Relaxed crystal structures

NbPt3 (Pmmn), relaxed in PBEsol:
{"group": "Pmmn", "origin": 2, "cell": {"a": 4.556, "b": 5.541, "c": 4.871}, "sites": [["Nb", "2a", 0.25, 0.25, 0.1595], ["Pt", "2b", 0.25, 0.75, 0.1604], ["Pt", "4e", 0.25, 0.5, 0.6654]]}
